Relaxed crystal structures

Sr2CuSbO6 (Fm-3m), relaxed in r2SCAN+U:
{"group": "Fm-3m", "cell": {"a": 7.875}, "sites": [["Sr", "8c", 0.25, 0.25, 0.25], ["Cu", "4a", 0, 0, 0], ["Sb", "4b", 0.5, 0.5, 0.5], ["O", "24e", 0.2504, 0, 0]]}

NaCu3Mg2Ru2O12 (Pn-3), relaxed in r2SCAN+U:
{"group": "Pn-3", "origin": 2, "cell": {"a": 7.379}, "sites": [["Na", "2a", 0.25, 0.25, 0.25], ["Cu", "6d", 0.25, 0.75, 0.75], ["Mg", "4b", 0, 0, 0], ["Ru", "4c", 0.5, 0.5, 0.5], ["O", "24h", 0.2587, 0.4208, 0.5654]]}

NaLi2Cu3Ir2O12 (Pn-3), relaxed in r2SCAN+U:
{"group": "Pn-3", "origin": 2, "cell": {"a": 7.344}, "sites": [["Na", "2a", 0.25, 0.25, 0.25], ["Cu", "6d", 0.25, 0.75, 0.75], ["Li", "4b", 0, 0, 0], ["Ir", "4c", 0.5, 0.5, 0.5], ["O", "24h", 0.2604, 0.4215, 0.5639]]}

NaCu3Zn2Ru2O12 (Pn-3), relaxed in r2SCAN+U:
{"group": "Pn-3", "origin": 2, "cell": {"a": 7.393}, "sites": [["Na", "2a", 0.25, 0.25, 0.25], ["Cu", "6d", 0.25, 0.75, 0.75], ["Zn", "4b", 0, 0, 0], ["Ru", "4c", 0.5, 0.5, 0.5], ["O", "24h", 0.2586, 0.4204, 0.5658]]}

KCu3Mg2Ru2O12 (Pn-3), relaxed in r2SCAN+U:
{"group": "Pn-3", "origin": 2, "cell": {"a": 7.432}, "sites": [["K", "2a", 0.25, 0.25, 0.25], ["Cu", "6d", 0.25, 0.75, 0.75], ["Mg", "4b", 0, 0, 0], ["Ru", "4c", 0.5, 0.5, 0.5], ["O", "24h", 0.2593, 0.423, 0.5688]]}

NaCu3Mg2Ru2O12 (Pn-3), relaxed in r2SCANh:
{"group": "Pn-3", "origin": 2, "cell": {"a": 7.351}, "sites": [["Na", "2a", 0.25, 0.25, 0.25], ["Cu", "6d", 0.25, 0.75, 0.75], ["Mg", "4b", 0, 0, 0], ["Ru", "4c", 0.5, 0.5, 0.5], ["O", "24h", 0.2586, 0.4199, 0.5674]]}
